Relaxed surfaces of SnS (Pnma)

Miller indices refer to the conventional cell with roughly a = 8.3 Å, b = 3.9 Å, c = 6.2 Å. A slab's termination, or an adsorbate's site, needn't be the most stable one. Unless it was free, the lattice is the bulk crystal's, which may come from another functional.

A (101) slab (12 S and 12 Sn atoms), relaxed in r2SCAN+rVV10:
24
Lattice="3.9022 0 0 0 10.2982 0 0 0 26.8925" pbc="T T F"
Sn 2.927 2.654 7.204
Sn 0.976 7.991 7.157
S 2.927 9.768 7.222
S 2.927 5.215 8.089
S 0.976 2.217 8.896
Sn 0.976 4.796 9.78
S 0.976 8.025 9.787
Sn 2.927 9.812 9.867
Sn 0.976 1.295 12.082
S 2.927 3.063 12.132
Sn 2.927 6.304 12.174
S 2.927 8.876 13.008
S 0.976 5.869 13.884
Sn 0.976 8.442 14.718
S 0.976 1.385 14.761
Sn 2.927 3.152 14.811
Sn 0.976 4.933 17.026
S 2.927 6.721 17.106
Sn 2.927 9.949 17.112
S 2.927 2.231 17.997
S 0.976 9.53 18.803
Sn 0.976 1.793 19.688
S 0.976 4.978 19.671
Sn 2.927 6.754 19.736

A (001) slab (12 S and 12 Sn atoms), relaxed in r2SCAN+rVV10:
24
Lattice="3.9022 0 0 0 8.2516 0 0 0 32.9942" pbc="T T F"
Sn 2.927 8.243 7.335
S 0.976 6.826 8.311
S 2.927 1.436 9.488
Sn 0.976 4.188 10.067
Sn 0.976 0.05 10.607
S 2.927 5.561 11.23
S 0.976 2.684 12.347
Sn 2.927 4.069 13.423
Sn 2.927 8.192 13.378
S 0.976 6.787 14.43
S 2.927 1.435 15.572
Sn 0.976 4.168 16.31
Sn 0.976 0.042 16.684
S 2.927 5.561 17.422
S 0.976 2.661 18.564
Sn 2.927 4.066 19.616
Sn 2.927 8.194 19.572
S 0.976 6.81 20.647
S 2.927 1.435 21.764
Sn 0.976 4.176 22.387
Sn 0.976 0.062 22.927
S 2.927 5.562 23.506
S 0.976 2.7 24.683
Sn 2.927 4.118 25.659

A (102) slab (16 S and 16 Sn atoms), relaxed in r2SCAN+rVV10 with the first 16 atoms held:
32
Lattice="3.9022 0 0 0 17.616 0 0 0 27.483" pbc="T T F"
S 0.976 5.927 11.139
Sn 0.976 16.472 11.419
S 0.976 10.481 11.54
S 2.927 13.6 11.563
Sn 2.927 7.61 11.685
S 2.927 0.538 11.964
Sn 2.927 3.664 12.912
Sn 0.976 12.687 13.077
S 0.976 15.813 14.026
Sn 0.976 8.741 14.305
S 0.976 2.75 14.427
S 2.927 5.87 14.449
Sn 2.927 17.495 14.571
S 2.927 10.424 14.85
Sn 2.927 13.549 15.798
Sn 0.976 4.956 15.964
Sn 2.927 1.666 7.292
Sn 0.976 6.624 8.586
S 0.976 0.673 8.703
S 2.927 3.78 8.804
S 2.927 8.305 9.129
Sn 2.927 11.392 10.033
Sn 0.976 2.838 10.315
S 0.976 8.069 16.855
Sn 0.976 0.923 17.098
S 0.976 12.647 17.3
Sn 2.927 9.75 17.406
S 2.927 15.745 17.412
S 2.927 2.603 17.657
Sn 0.976 14.805 18.889
S 0.976 0.279 19.728
Sn 2.927 1.95 20.168

A (201) slab (16 S and 16 Sn atoms), relaxed in r2SCAN+rVV10 with the first 12 atoms held:
32
Lattice="3.9022 0 0 0 14.8305 0 0 0 28.7004" pbc="T T F"
S 2.927 5.733 11.663
Sn 0.976 4.048 12.203
Sn 0.976 11.655 12.331
S 0.976 8.966 12.371
S 2.927 1.801 13.996
Sn 2.927 13.944 14.036
Sn 2.927 6.719 14.164
S 0.976 5.035 14.704
S 2.927 10.852 15.092
Sn 0.976 9.168 15.631
Sn 0.976 1.944 15.759
S 0.976 14.086 15.799
Sn 2.927 3.603 7.158
S 2.927 6.258 7.151
S 2.927 0.64 8.265
Sn 0.976 13.78 8.803
S 0.976 3.745 8.928
Sn 0.976 6.413 8.851
Sn 2.927 8.841 10.619
S 2.927 11.525 10.584
Sn 2.927 1.6 10.725
S 0.976 14.727 11.262
Sn 2.927 4.227 17.412
S 2.927 6.959 17.437
Sn 2.927 11.789 17.562
S 0.976 10.117 18.115
S 2.927 1.215 18.534
S 0.976 4.394 19.149
Sn 0.976 7.086 19.182
Sn 0.976 14.411 19.191
Sn 2.927 2.287 21.002
S 0.976 0.624 21.555

A (301) slab (20 S and 20 Sn atoms), relaxed in r2SCAN+rVV10:
40
Lattice="3.9022 0 0 0 20.2425 0 0 0 27.4413" pbc="T T F"
S 2.927 1.018 7.187
S 2.927 12.211 7.632
Sn 2.927 9.601 8.04
Sn 0.976 19.72 8.023
Sn 2.927 2.462 9.324
Sn 0.976 12.637 9.291
S 2.927 6.842 9.661
S 0.976 10.008 9.773
S 2.927 18.018 10.208
S 0.976 0.971 10.265
Sn 0.976 5.308 10.528
Sn 2.927 15.373 10.573
Sn 2.927 8.276 11.88
Sn 0.976 18.429 11.913
S 2.927 12.446 12.151
S 0.976 15.724 12.284
S 2.927 3.361 12.596
S 0.976 6.719 12.764
Sn 0.976 10.892 13.03
Sn 2.927 0.726 13.122
Sn 0.976 3.799 14.319
Sn 2.927 13.876 14.411
S 2.927 18.049 14.677
S 0.976 1.164 14.845
S 2.927 9.044 15.157
S 0.976 12.322 15.29
Sn 2.927 6.338 15.528
Sn 0.976 16.492 15.562
Sn 0.976 9.395 16.868
Sn 2.927 19.459 16.914
S 2.927 3.554 17.176
S 0.976 6.75 17.234
S 2.927 14.76 17.669
S 0.976 17.925 17.781
Sn 0.976 2.063 18.118
Sn 2.927 12.131 18.151
Sn 2.927 5.047 19.418
Sn 0.976 15.166 19.401
S 0.976 12.557 19.809
S 0.976 3.507 20.254
